Relaxed structures from a DFT study of Al(N(CH3)2)F adsorbed on Al/Ni-terminated NiAl(110)

They can include metastable forms and reference structures, such as a clean host or a free molecule. Learned potentials proposed many of the starting structures, and made any amorphous part.

A slab (Al33C2FH6NNi32), relaxed in rev-vdW-DF2 with the first 32 atoms held:
75
Lattice="9.9787 0 0 -3.3262 9.408 0 0 0 25" pbc="T T F"
Ni 0 0 6
Al 2.495 0 6
Ni 4.989 0 6
Al 7.484 0 6
Al -0.832 2.352 6
Ni 1.663 2.352 6
Al 4.158 2.352 6
Ni 6.652 2.352 6
Ni -1.663 4.704 6
Al 0.832 4.704 6
Ni 3.326 4.704 6
Al 5.821 4.704 6
Al -2.495 7.056 6
Ni 0 7.056 6
Al 2.495 7.056 6
Ni 4.989 7.056 6
Al 0.832 1.176 8.037
Ni 3.326 1.176 8.037
Al 5.821 1.176 8.037
Ni 8.316 1.176 8.037
Ni 0 3.528 8.037
Al 2.495 3.528 8.037
Ni 4.989 3.528 8.037
Al 7.484 3.528 8.037
Al -0.832 5.88 8.037
Ni 1.663 5.88 8.037
Al 4.158 5.88 8.037
Ni 6.653 5.88 8.037
Ni -1.663 8.232 8.037
Al 0.832 8.232 8.037
Ni 3.326 8.232 8.037
Al 5.821 8.232 8.037
Ni 4.985 0.002 10.034
Ni 6.643 2.349 10.031
Ni -1.664 4.714 10.031
Al 0.837 4.7 10.033
Ni 3.329 4.694 10.029
Al 2.509 7.046 10.05
Ni -0.004 7.06 10.034
Ni 5 7.056 10.029
Al -0.826 9.404 10.04
Al 4.163 9.404 10.034
Ni 0.035 0.028 10.084
Ni 1.648 2.31 10.084
Al 4.154 2.348 10.066
Al 9.137 2.359 10.059
Al 5.824 4.702 10.064
Al -2.492 7.06 10.066
Ni -0.009 3.576 11.95
Ni 3.316 1.107 12.013
Ni 8.268 1.168 11.95
Ni 4.996 3.526 11.989
Ni 1.675 5.844 11.963
Ni 6.657 5.875 11.989
Ni 3.364 8.233 11.963
Ni -1.602 8.264 12.012
Al 2.509 3.503 12.12
Al 0.904 8.181 12.107
Al 5.849 8.227 12.121
Al 5.803 1.169 12.171
Al 7.486 3.527 12.165
Al -0.831 5.899 12.171
Al 4.167 5.874 12.162
Al 0.713 1.26 12.423
Al -0.823 9.396 14.027
N 0.972 1.08 14.458
H 2.149 2.838 14.74
H 6.34 8.807 14.744
H 8.922 0.976 15.123
H 0.415 3.036 15.115
C -0.123 0.391 15.18
C 1.27 2.34 15.176
F -0.072 8.859 15.425
H 0.151 0.25 16.239
H 1.489 2.13 16.236

A slab (Al33C2FH6NNi32), relaxed in rev-vdW-DF2 with the first 32 atoms held:
75
Lattice="9.9787 0 0 -3.3262 9.408 0 0 0 25" pbc="T T F"
Ni 0 0 6
Al 2.495 0 6
Ni 4.989 0 6
Al 7.484 0 6
Al -0.832 2.352 6
Ni 1.663 2.352 6
Al 4.158 2.352 6
Ni 6.652 2.352 6
Ni -1.663 4.704 6
Al 0.832 4.704 6
Ni 3.326 4.704 6
Al 5.821 4.704 6
Al -2.495 7.056 6
Ni 0 7.056 6
Al 2.495 7.056 6
Ni 4.989 7.056 6
Al 0.832 1.176 8.037
Ni 3.326 1.176 8.037
Al 5.821 1.176 8.037
Ni 8.316 1.176 8.037
Ni 0 3.528 8.037
Al 2.495 3.528 8.037
Ni 4.989 3.528 8.037
Al 7.484 3.528 8.037
Al -0.832 5.88 8.037
Ni 1.663 5.88 8.037
Al 4.158 5.88 8.037
Ni 6.653 5.88 8.037
Ni -1.663 8.232 8.037
Al 0.832 8.232 8.037
Ni 3.326 8.232 8.037
Al 5.821 8.232 8.037
Al 2.489 0.004 10.034
Al 7.478 0.005 10.04
Ni 6.656 2.349 10.034
Ni 1.653 2.352 10.029
Al 4.143 2.363 10.05
Ni 3.323 4.714 10.029
Al 5.816 4.708 10.034
Ni 8.316 4.694 10.031
Ni 0.009 7.059 10.031
Ni 1.667 9.406 10.034
Al 9.144 2.348 10.066
Al 0.829 4.706 10.064
Al -2.485 7.049 10.059
Al 2.498 7.06 10.066
Ni 5.004 7.099 10.084
Ni 6.617 9.38 10.084
Ni 8.253 1.144 12.012
Ni 3.288 1.175 11.963
Ni -0.005 3.534 11.989
Ni 4.977 3.565 11.963
Ni 6.661 5.833 11.95
Ni 1.656 5.883 11.989
Ni -1.616 8.24 11.95
Ni 3.336 8.301 12.012
Al 0.803 1.182 12.12
Al 5.748 1.228 12.106
Al 4.143 5.906 12.121
Al 2.485 3.535 12.162
Al 7.483 3.51 12.171
Al -0.834 5.882 12.165
Al 0.849 8.239 12.171
Al 5.938 8.15 12.425
Al 7.468 0.009 14.027
N 5.679 8.335 14.459
H 0.295 0.62 14.743
H 4.515 6.568 14.744
H 6.25 6.385 15.124
H -2.271 8.458 15.121
C 5.39 7.074 15.181
C 6.768 9.034 15.18
F 6.715 0.542 15.426
H 5.166 7.285 16.24
H 6.495 9.172 16.239

A slab (Al33C2FH6NNi32), relaxed in rev-vdW-DF2 with the first 32 atoms held:
75
Lattice="9.9787 0 0 -3.3262 9.408 0 0 0 25" pbc="T T F"
Ni 0 0 6
Al 2.495 0 6
Ni 4.989 0 6
Al 7.484 0 6
Al -0.832 2.352 6
Ni 1.663 2.352 6
Al 4.158 2.352 6
Ni 6.652 2.352 6
Ni -1.663 4.704 6
Al 0.832 4.704 6
Ni 3.326 4.704 6
Al 5.821 4.704 6
Al -2.495 7.056 6
Ni 0 7.056 6
Al 2.495 7.056 6
Ni 4.989 7.056 6
Al 0.832 1.176 8.037
Ni 3.326 1.176 8.037
Al 5.821 1.176 8.037
Ni 8.316 1.176 8.037
Ni 0 3.528 8.037
Al 2.495 3.528 8.037
Ni 4.989 3.528 8.037
Al 7.484 3.528 8.037
Al -0.832 5.88 8.037
Ni 1.663 5.88 8.037
Al 4.158 5.88 8.037
Ni 6.653 5.88 8.037
Ni -1.663 8.232 8.037
Al 0.832 8.232 8.037
Ni 3.326 8.232 8.037
Al 5.821 8.232 8.037
Ni 4.979 -0.001 10.032
Ni 1.661 2.345 10.03
Ni 6.65 2.362 10.032
Al 9.14 2.354 10.036
Ni 3.332 4.708 10.03
Al 2.49 7.062 10.036
Ni 4.994 7.053 10.033
Al 7.48 7.059 10.035
Ni -3.322 9.405 10.033
Al 7.469 0.011 10.051
Al 4.154 2.354 10.065
Ni -1.658 4.734 10.076
Al 0.841 4.698 10.06
Al 5.822 4.706 10.069
Ni -0.027 7.041 10.076
Al -0.833 9.407 10.069
Ni 3.321 1.184 11.991
Ni 8.303 1.208 11.969
Ni -0.001 3.477 11.954
Ni 4.98 3.53 11.991
Ni 1.711 5.898 11.954
Ni 6.66 5.949 12.008
Ni -1.725 8.203 12.007
Ni 3.293 8.233 11.969
Al 5.755 8.279 12.096
Al 0.831 1.161 12.168
Al 5.811 1.183 12.161
Al 2.489 3.532 12.163
Al 7.467 3.547 12.154
Al 4.171 5.886 12.169
Al 0.808 8.242 12.154
Al -0.723 5.803 12.284
Al -2.45 7.026 14.021
F -0.978 5.983 14.201
H 5.331 8.602 14.982
N 6.959 7.433 15.664
C 5.8 8.268 15.922
H 5.029 7.722 16.502
H 6.073 9.173 16.498
H -1.507 6.346 16.66
C -2.38 6.974 16.885
H 6.899 6.379 17.504
H -2.038 7.827 17.503

A slab (Al33C2FH6NNi32), relaxed in rev-vdW-DF2 with the first 32 atoms held:
75
Lattice="9.9787 0 0 -3.3262 9.408 0 0 0 25" pbc="T T F"
Ni 0 0 6
Al 2.495 0 6
Ni 4.989 0 6
Al 7.484 0 6
Al -0.832 2.352 6
Ni 1.663 2.352 6
Al 4.158 2.352 6
Ni 6.652 2.352 6
Ni -1.663 4.704 6
Al 0.832 4.704 6
Ni 3.326 4.704 6
Al 5.821 4.704 6
Al -2.495 7.056 6
Ni 0 7.056 6
Al 2.495 7.056 6
Ni 4.989 7.056 6
Al 0.832 1.176 8.037
Ni 3.326 1.176 8.037
Al 5.821 1.176 8.037
Ni 8.316 1.176 8.037
Ni 0 3.528 8.037
Al 2.495 3.528 8.037
Ni 4.989 3.528 8.037
Al 7.484 3.528 8.037
Al -0.832 5.88 8.037
Ni 1.663 5.88 8.037
Al 4.158 5.88 8.037
Ni 6.653 5.88 8.037
Ni -1.663 8.232 8.037
Al 0.832 8.232 8.037
Ni 3.326 8.232 8.037
Al 5.821 8.232 8.037
Ni 5 0.001 10.032
Ni 9.975 0.003 10.032
Al -0.827 2.349 10.035
Al 4.163 2.346 10.036
Ni 1.659 2.354 10.033
Ni 3.321 4.699 10.03
Ni 0.003 7.045 10.032
Al -2.487 7.053 10.036
Ni 4.992 7.062 10.03
Al 7.485 0.001 10.069
Ni 6.68 2.366 10.076
Al 0.831 4.702 10.07
Al 5.812 4.71 10.06
Ni 8.311 4.673 10.076
Al 2.498 7.053 10.065
Al -0.816 9.397 10.051
Ni 3.361 1.175 11.968
Ni 8.378 1.204 12.006
Ni -0.007 3.458 12.009
Ni 4.943 3.509 11.955
Ni 1.673 5.877 11.991
Ni 6.654 5.93 11.955
Ni -1.651 8.2 11.968
Ni 3.332 8.224 11.991
Al 0.898 1.129 12.095
Al 5.845 1.166 12.154
Al 2.482 3.522 12.168
Al -0.814 5.86 12.155
Al 4.164 5.875 12.163
Al 0.842 8.225 12.161
Al 5.822 8.246 12.168
Al 7.377 3.604 12.286
Al 9.102 2.374 14.022
F 7.634 3.422 14.204
H 1.315 0.783 14.97
N -0.31 1.951 15.662
C 0.847 1.112 15.913
H 0.571 0.202 16.481
H 1.619 1.651 16.497
H 8.156 3.029 16.667
C 9.028 2.399 16.887
H 8.685 1.54 17.495
H -0.251 2.986 17.512
